Relaxed structures from a DFT study of Fe on Ga's site at the As core of the 90° Shockley partial in GaAs (F-43m)

They can include metastable forms and reference structures, such as a clean host or a free molecule. Learned potentials proposed many of the starting structures, and made any amorphous part.

The defect in the dipole's cell (As288FeGa287, net moment 5 μB), relaxed in r2SCAN:
576
Lattice="19.6274 -19.6999 0.0151 21.968 19.6999 -0.0305 0 0 16.0337" pbc="T T T"
Ga 22.722 -15.998 0.009
As 15.681 -13.529 0.01
As 22.624 -13.54 0.008
Ga 18.003 -12.707 0.01
As 10.981 -10.249 0.021
As 17.972 -10.248 0.005
As 20.326 -6.977 0.002
As 27.2 -6.991 -0.001
Ga 22.642 -6.153 0
Ga 29.504 -6.203 0.018
Ga 8.596 -6.114 0.017
As 8.503 -3.658 0.017
As 22.765 -3.693 0
As 29.561 -3.745 0.012
Ga 3.809 -2.865 0.014
Ga 18.192 -2.869 0.001
Ga 25.084 -2.863 -0.007
As 18.537 -0.424 0
Ga 1.104 0.416 0.021
As 35.445 2.828 0.004
As 21.143 2.871 -0.004
As 14.36 2.999 -0.01
Ga 16.642 3.749 -0.001
Ga 23.472 3.709 -0.006
Ga 37.757 3.713 -0.012
As 30.602 6.108 0.031
As 16.711 6.184 0.005
As 23.582 6.164 -0.002
Ga 19.003 6.99 -0.002
Ga 25.911 6.978 0.002
Ga 32.939 6.962 0
As 12.132 9.408 -0.014
As 19.023 9.437 0.002
As 25.947 9.439 -0.002
Ga 14.428 10.202 0.025
Ga 21.319 10.265 -0.006
Ga 28.272 10.264 0.01
As 21.279 12.72 -0.01
As 28.247 12.727 -0.006
Ga 16.686 13.463 -0.009
Ga 23.582 13.544 -0.012
As 23.472 15.999 -0.022
Ga 18.847 16.799 -0.021
As 3.445 -0.415 0.077
Ga 7.908 0.397 0.057
Ga 30.586 3.622 0.085
As 14.403 12.642 0.068
Ga 31.871 -3.017 0.215
Ga 13.889 0.616 0.268
As 32.428 -0.627 0.724
Ga 11.645 0.607 1.302
As 34.722 -0.616 1.742
Ga 12.181 -6.048 1.943
As 12.242 -3.566 1.851
As 28.791 -0.475 1.948
Ga 24.328 0.427 1.932
As 10.97 2.929 1.894
Ga 8.703 7.008 1.944
As 16.981 -16.815 2.011
Ga 19.287 -15.984 2.015
As 19.17 -13.532 2.012
As 26.045 -13.508 1.988
Ga 14.473 -12.742 2.016
Ga 21.477 -12.715 2.009
As 14.468 -10.26 2.009
As 21.441 -10.26 2.008
As 28.304 -10.26 1.987
Ga 30.614 -9.511 2
Ga 9.818 -9.385 2.03
Ga 16.804 -9.432 2.012
Ga 23.742 -9.434 2.006
As 30.604 -7.083 2.007
As 16.842 -6.964 2.018
As 23.769 -6.981 2.004
As 9.83 -6.894 2.016
Ga 19.18 -6.153 2.009
Ga 26.073 -6.176 2
As 5.024 -3.669 2.026
As 19.308 -3.693 2.016
As 26.166 -3.718 1.998
Ga 35.104 -3.036 2.008
Ga 21.645 -2.858 2.001
Ga 28.469 -2.933 2.013
Ga 14.686 -2.809 1.978
As 21.974 -0.409 1.984
Ga 17.502 0.41 2.031
Ga 39.27 0.432 1.971
As 4.237 2.871 1.998
As 17.718 2.867 2.003
As 24.638 2.874 1.987
Ga 34.155 3.577 2.008
Ga 20.02 3.698 2.003
Ga 27.009 3.672 1.997
Ga 6.492 3.751 1.959
Ga 13.212 3.817 1.968
As 27.089 6.141 2
As 34.102 6.077 1.995
As 13.27 6.236 2.001
As 20.128 6.154 2.003
Ga 29.436 6.947 2.041
Ga 15.574 6.982 2.01
Ga 22.435 6.988 2.002
As 15.58 9.418 2.025
As 22.471 9.446 2.001
As 29.464 9.434 2.014
Ga 17.869 10.239 2.008
Ga 24.786 10.273 2.001
As 17.83 12.687 2.007
As 24.76 12.733 1.995
Ga 20.115 13.523 1.996
Ga 27.079 13.571 2.001
As 20.003 15.977 1.983
Ga 22.283 16.817 1.98
As 21.956 19.273 1.985
Ga 32.889 -6.305 2.115
Ga 7.345 -2.791 2.063
As 15.212 -0.399 2.059
Ga 4.647 0.423 2.064
As 31.708 2.773 2.138
As 32.853 -3.873 2.239
As 7.03 -0.338 2.202
Ga 31.034 0.398 2.454
As 11.756 -0.361 3.632
Ga 11.193 -2.749 3.912
As 38.073 -0.429 3.914
Ga 27.646 0.406 3.903
Ga 35.691 0.416 3.88
Ga 9.858 3.799 3.923
As 9.846 6.231 3.941
As 20.439 -16.824 4.018
Ga 22.731 -15.996 4.021
As 15.677 -13.541 4.015
As 22.619 -13.545 4.014
Ga 18.001 -12.717 4.014
Ga 24.91 -12.723 4.007
As 10.983 -10.259 4.026
As 17.972 -10.259 4.013
As 24.865 -10.277 4.007
Ga 27.16 -9.48 3.997
Ga 13.307 -9.384 4.005
Ga 20.29 -9.439 4.011
As 20.329 -6.983 4.009
As 27.158 -7.046 4.005
As 13.326 -6.896 3.983
Ga 29.467 -6.336 4.011
Ga 22.642 -6.154 4.006
Ga 15.683 -6.108 4.02
Ga 8.674 -5.999 4.027
As 29.46 -3.92 4.001
As 36.235 -3.769 4.031
As 22.761 -3.698 4.002
As 15.78 -3.642 4.029
As 8.7 -3.492 4.031
Ga 3.784 -2.877 4.019
Ga 25.075 -2.876 3.998
Ga 18.163 -2.85 4.017
As 3.442 -0.422 4.017
As 25.348 -0.422 3.973
Ga 1.125 0.421 3.995
Ga 14.055 0.394 4.046
Ga 20.874 0.421 4.022
As 28.149 2.83 4.025
As 14.286 2.868 3.956
As 21.156 2.872 4.003
As 35.415 2.859 3.996
As 7.574 2.997 3.989
Ga 16.58 3.681 4.001
Ga 23.487 3.704 3.995
Ga 37.754 3.701 3.978
As 16.681 6.136 4.011
As 23.596 6.166 4
Ga 32.941 6.948 4.008
Ga 12.136 7.014 4.002
Ga 18.98 6.96 4.006
Ga 25.926 6.99 4.002
As 12.127 9.442 4.009
As 19.01 9.413 4.007
As 25.97 9.459 4.001
Ga 14.437 10.192 4.038
Ga 21.307 10.25 4.005
Ga 28.301 10.304 4.01
As 21.27 12.706 4
As 28.307 12.788 3.999
Ga 16.686 13.48 4.019
Ga 23.571 13.533 3.996
As 23.454 15.987 3.987
Ga 18.849 16.818 3.98
As 18.526 -0.407 4.075
Ga 30.57 3.614 4.133
As 30.597 6.1 4.073
As 14.421 12.621 4.078
Ga 31.668 -3.044 4.243
Ga 8.07 0.607 4.288
As 31.154 -0.639 4.771
Ga 10.309 0.598 5.326
As 28.851 -0.622 5.762
As 34.776 -0.48 5.927
Ga 39.248 0.421 5.928
As 10.94 2.921 5.905
As 16.959 -16.823 6.016
Ga 19.272 -15.995 6.02
As 19.161 -13.54 6.022
As 26.044 -13.505 6.025
Ga 14.51 -12.699 6.019
Ga 21.47 -12.724 6.019
As 21.432 -10.268 6.016
As 28.307 -10.262 6.002
As 14.486 -10.232 6.006
Ga 30.608 -9.486 6.03
Ga 9.818 -9.39 6.03
Ga 16.819 -9.423 6.017
Ga 23.733 -9.445 6.009
As 30.602 -7.056 6.039
As 16.856 -6.963 6.01
As 23.755 -6.994 6.013
As 9.829 -6.899 6.029
Ga 19.19 -6.153 6.015
Ga 26.059 -6.205 6.01
Ga 12.177 -6.05 6.007
As 26.127 -3.757 6.011
As 4.999 -3.699 6.015
As 19.319 -3.697 6.008
As 12.23 -3.564 6.005
Ga 28.425 -3.027 5.986
Ga 21.654 -2.864 6.009
Ga 35.077 -2.944 6.018
Ga 7.306 -2.811 6.014
As 21.99 -0.417 6.017
Ga 24.307 0.439 5.997
As 4.233 2.877 6.013
As 17.697 2.864 6.011
As 24.621 2.884 6.008
Ga 13.231 3.71 5.969
Ga 20.013 3.687 6.004
Ga 26.976 3.701 6.002
Ga 34.235 3.693 6.038
Ga 6.499 3.754 6.018
As 20.123 6.146 6.009
As 13.256 6.16 5.99
As 27.078 6.161 6.014
As 34.155 6.155 6.011
Ga 8.709 6.999 5.963
Ga 15.554 6.956 6.017
Ga 22.433 6.976 6.004
Ga 29.421 6.976 6.049
As 15.573 9.398 6.038
As 22.468 9.435 6.006
As 29.457 9.452 6.022
Ga 17.867 10.219 6.011
Ga 24.783 10.258 6.005
As 17.838 12.666 6.01
As 24.75 12.717 5.999
Ga 20.115 13.529 6.002
Ga 27.066 13.548 5.997
As 20.004 15.987 5.989
Ga 22.286 16.826 5.99
As 21.973 19.286 5.965
Ga 32.897 -6.293 6.092
Ga 14.642 -2.781 6.056
As 6.749 -0.401 6.094
Ga 4.469 0.413 6.055
Ga 17.326 0.418 6.071
As 32.866 -3.858 6.173
As 14.933 -0.331 6.197
As 31.908 2.826 6.152
Ga 32.55 0.443 6.46
As 10.199 -0.388 7.636
Ga 10.815 -2.774 7.912
As 25.508 -0.421 7.938
Ga 27.899 0.419 7.898
Ga 35.929 0.392 7.883
Ga 9.873 3.768 7.925
As 20.43 -16.825 8.027
Ga 22.722 -15.998 8.027
As 15.681 -13.529 8.027
As 22.624 -13.54 8.022
Ga 18.003 -12.707 8.029
Ga 24.906 -12.681 8.016
As 10.981 -10.249 8.038
As 17.972 -10.248 8.027
As 24.878 -10.237 8.015
Ga 13.316 -9.412 8.013
Ga 20.295 -9.437 8.026
Ga 27.182 -9.439 8.006
As 20.326 -6.976 8.025
As 27.2 -6.991 8.016
As 13.357 -6.941 7.99
Ga 22.642 -6.153 8.02
Ga 29.504 -6.203 8.036
Ga 8.596 -6.114 8.034
Ga 15.707 -6.139 8.019
As 36.226 -3.795 8.005
As 8.503 -3.658 8.034
As 15.833 -3.684 8.012
As 22.765 -3.692 8.017
As 29.561 -3.744 8.029
Ga 3.809 -2.865 8.031
Ga 18.192 -2.869 8.016
Ga 25.084 -2.863 8.01
As 18.536 -0.424 8.017
As 38.224 -0.436 7.966
Ga 1.104 0.416 8.038
Ga 20.856 0.422 8
As 35.445 2.828 8.02
As 7.629 2.878 7.999
As 21.143 2.871 8.013
As 28.186 2.858 7.983
As 14.36 2.999 8.007
Ga 16.642 3.749 8.016
Ga 23.472 3.709 8.01
Ga 37.757 3.714 8.005
As 30.602 6.108 8.047
As 9.84 6.202 7.961
As 16.711 6.184 8.022
As 23.582 6.164 8.014
Ga 12.138 6.976 7.992
Ga 19.003 6.99 8.015
Ga 25.911 6.978 8.019
Ga 32.939 6.962 8.016
As 12.132 9.408 8.004
As 19.023 9.437 8.019
As 25.947 9.439 8.015
Ga 14.428 10.202 8.042
Ga 21.319 10.265 8.011
Ga 28.273 10.264 8.027
As 21.28 12.72 8.007
As 28.247 12.727 8.011
Ga 16.686 13.463 8.007
Ga 23.582 13.544 8.004
As 23.472 15.999 7.995
Ga 18.847 16.799 7.996
As 3.445 -0.415 8.094
Ga 7.908 0.397 8.074
Ga 30.586 3.622 8.102
As 14.403 12.642 8.085
Ga 31.871 -3.017 8.232
Ga 13.889 0.616 8.285
As 32.428 -0.627 8.741
Ga 11.645 0.607 9.319
As 34.722 -0.616 9.759
As 12.242 -3.567 9.868
Ga 24.328 0.428 9.949
As 10.97 2.929 9.911
As 16.982 -16.814 10.028
Ga 19.288 -15.982 10.032
As 19.171 -13.529 10.03
As 26.045 -13.507 10.005
Ga 14.472 -12.742 10.033
Ga 21.478 -12.709 10.024
As 14.465 -10.26 10.026
As 21.426 -10.251 10.047
As 28.305 -10.26 10.005
Ga 30.614 -9.511 10.018
Ga 9.818 -9.385 10.046
Ga 16.803 -9.435 10.037
Ga 23.735 -9.437 10.022
As 30.605 -7.083 10.024
As 16.844 -6.965 10.037
As 23.767 -6.983 10.023
As 9.829 -6.894 10.033
Ga 19.183 -6.152 10.035
Ga 26.072 -6.176 10.018
Ga 12.18 -6.048 9.96
As 5.024 -3.669 10.043
As 19.308 -3.69 10.033
As 26.167 -3.718 10.014
Ga 35.104 -3.036 10.025
Ga 21.645 -2.856 10.018
Ga 28.47 -2.933 10.03
Ga 14.686 -2.808 9.995
As 28.791 -0.475 9.965
As 21.974 -0.408 10.001
Ga 17.502 0.41 10.048
Ga 39.271 0.433 9.988
As 4.237 2.872 10.016
As 17.717 2.868 10.02
As 24.638 2.875 10.004
Ga 34.155 3.577 10.025
Ga 20.02 3.698 10.02
Ga 27.009 3.672 10.014
Ga 6.492 3.752 9.976
Ga 13.212 3.817 9.985
As 27.089 6.141 10.017
As 34.101 6.077 10.012
As 13.27 6.236 10.018
As 20.128 6.154 10.019
Ga 8.703 7.008 9.961
Ga 15.574 6.982 10.026
Ga 22.435 6.988 10.019
As 15.58 9.418 10.042
As 22.471 9.446 10.018
As 29.463 9.434 10.031
Ga 17.869 10.239 10.024
Ga 24.786 10.273 10.018
As 17.83 12.687 10.023
As 24.76 12.733 10.012
Ga 20.115 13.523 10.013
Ga 27.079 13.571 10.018
As 20.003 15.977 10
Ga 22.283 16.817 9.997
As 21.956 19.274 10.002
Ga 32.889 -6.305 10.132
Ga 7.345 -2.791 10.08
As 15.212 -0.399 10.076
Ga 4.647 0.423 10.082
Ga 29.436 6.947 10.058
As 7.03 -0.338 10.219
As 31.708 2.773 10.155
As 32.853 -3.873 10.256
Ga 31.034 0.398 10.47
As 11.756 -0.361 11.649
Ga 11.193 -2.749 11.929
As 38.074 -0.429 11.931
Ga 27.647 0.407 11.92
Ga 35.691 0.416 11.896
Ga 9.858 3.799 11.94
As 20.439 -16.822 12.034
Ga 22.731 -15.993 12.038
As 15.675 -13.542 12.032
As 22.617 -13.542 12.031
Ga 17.998 -12.711 12.031
Ga 24.908 -12.723 12.024
As 10.982 -10.259 12.043
As 17.996 -10.251 12.029
As 24.862 -10.276 12.024
Ga 27.157 -9.48 12.014
Ga 13.305 -9.385 12.022
Fe 20.288 -9.437 12.028
As 20.335 -7.007 12.026
As 27.157 -7.046 12.022
As 13.325 -6.896 12
Ga 29.466 -6.336 12.028
Ga 15.684 -6.109 12.037
Ga 22.636 -6.149 12.023
Ga 8.674 -5.999 12.044
As 29.46 -3.92 12.018
As 36.235 -3.769 12.048
As 22.763 -3.694 12.019
As 15.78 -3.642 12.046
As 8.7 -3.492 12.047
Ga 3.783 -2.877 12.035
Ga 25.077 -2.874 12.015
Ga 18.162 -2.848 12.034
As 3.442 -0.422 12.034
As 25.349 -0.42 11.99
Ga 1.125 0.422 12.011
Ga 20.874 0.421 12.039
As 28.15 2.831 12.041
As 14.286 2.868 11.973
As 21.156 2.872 12.02
As 35.416 2.859 12.013
As 7.574 2.997 12.005
Ga 16.58 3.682 12.018
Ga 23.487 3.704 12.012
Ga 37.755 3.7 11.995
As 16.681 6.137 12.028
As 9.846 6.231 11.958
As 23.596 6.166 12.017
Ga 32.941 6.948 12.025
Ga 12.136 7.014 12.019
Ga 18.98 6.96 12.022
Ga 25.926 6.99 12.018
As 12.128 9.441 12.026
As 19.01 9.413 12.024
As 25.97 9.46 12.018
Ga 21.307 10.25 12.022
Ga 28.301 10.304 12.027
As 21.27 12.706 12.017
As 28.307 12.788 12.016
Ga 16.687 13.48 12.035
Ga 23.572 13.533 12.013
As 23.454 15.987 12.003
Ga 18.849 16.818 11.997
As 18.526 -0.405 12.092
Ga 14.055 0.395 12.063
Ga 30.57 3.614 12.149
As 30.597 6.1 12.09
Ga 14.437 10.191 12.054
As 14.421 12.621 12.095
Ga 31.668 -3.045 12.26
Ga 8.07 0.607 12.305
As 31.154 -0.64 12.787
Ga 10.309 0.598 13.343
As 28.851 -0.623 13.779
As 34.776 -0.48 13.944
Ga 39.249 0.421 13.945
As 10.94 2.921 13.921
As 16.959 -16.823 14.033
Ga 19.273 -15.993 14.036
As 19.161 -13.538 14.037
As 26.043 -13.505 14.041
Ga 14.509 -12.7 14.036
Ga 21.471 -12.718 14.039
As 21.416 -10.26 14.011
As 28.307 -10.262 14.018
As 14.484 -10.233 14.023
Ga 30.608 -9.486 14.046
Ga 9.818 -9.39 14.047
Ga 16.819 -9.426 14.025
Ga 23.725 -9.448 14.027
As 16.859 -6.965 14.024
As 23.753 -6.996 14.027
As 9.829 -6.899 14.045
Ga 19.194 -6.153 14.022
Ga 26.057 -6.205 14.027
Ga 12.177 -6.05 14.024
As 26.127 -3.758 14.027
As 4.999 -3.699 14.031
As 19.319 -3.695 14.025
As 12.23 -3.564 14.022
Ga 28.425 -3.028 14.002
Ga 21.654 -2.863 14.026
Ga 35.077 -2.944 14.035
Ga 7.306 -2.81 14.03
As 21.99 -0.416 14.034
Ga 24.307 0.439 14.014
As 4.233 2.877 14.029
As 17.696 2.864 14.028
As 24.621 2.884 14.025
Ga 13.231 3.71 13.986
Ga 20.013 3.687 14.021
Ga 26.976 3.701 14.018
Ga 6.498 3.754 14.035
As 20.123 6.146 14.026
As 13.256 6.16 14.007
As 27.078 6.162 14.03
As 34.154 6.155 14.028
Ga 8.708 6.999 13.979
Ga 15.554 6.956 14.034
Ga 22.433 6.976 14.021
As 22.468 9.435 14.023
As 29.457 9.452 14.039
Ga 17.867 10.219 14.028
Ga 24.783 10.258 14.021
As 17.838 12.666 14.027
As 24.75 12.717 14.016
Ga 20.115 13.529 14.019
Ga 27.066 13.548 14.014
As 20.004 15.987 14.006
Ga 22.286 16.826 14.006
As 21.973 19.286 13.981
As 30.602 -7.056 14.055
Ga 32.897 -6.293 14.109
Ga 14.642 -2.78 14.072
As 6.749 -0.401 14.111
Ga 4.469 0.414 14.071
Ga 17.326 0.419 14.088
Ga 34.235 3.693 14.055
Ga 29.421 6.976 14.066
As 15.573 9.398 14.055
As 32.866 -3.858 14.189
As 14.933 -0.331 14.214
As 31.908 2.825 14.169
Ga 32.55 0.443 14.477
As 10.199 -0.388 15.653
Ga 10.815 -2.774 15.929
Ga 27.899 0.419 15.915
Ga 35.929 0.392 15.899
Ga 9.873 3.768 15.941
As 20.43 -16.825 16.043
Ga 24.906 -12.681 16.033
As 24.877 -10.237 16.033
Ga 13.316 -9.412 16.032
Ga 20.295 -9.438 16.035
Ga 27.182 -9.439 16.02
As 13.357 -6.941 16.007
Ga 15.707 -6.14 16.032
As 36.226 -3.795 16.021
As 15.833 -3.684 16.028
As 25.508 -0.421 15.955
As 38.224 -0.436 15.982
Ga 20.856 0.422 16.017
As 7.629 2.878 16.015
As 28.186 2.858 16
As 9.84 6.202 15.978
Ga 12.138 6.976 16.009
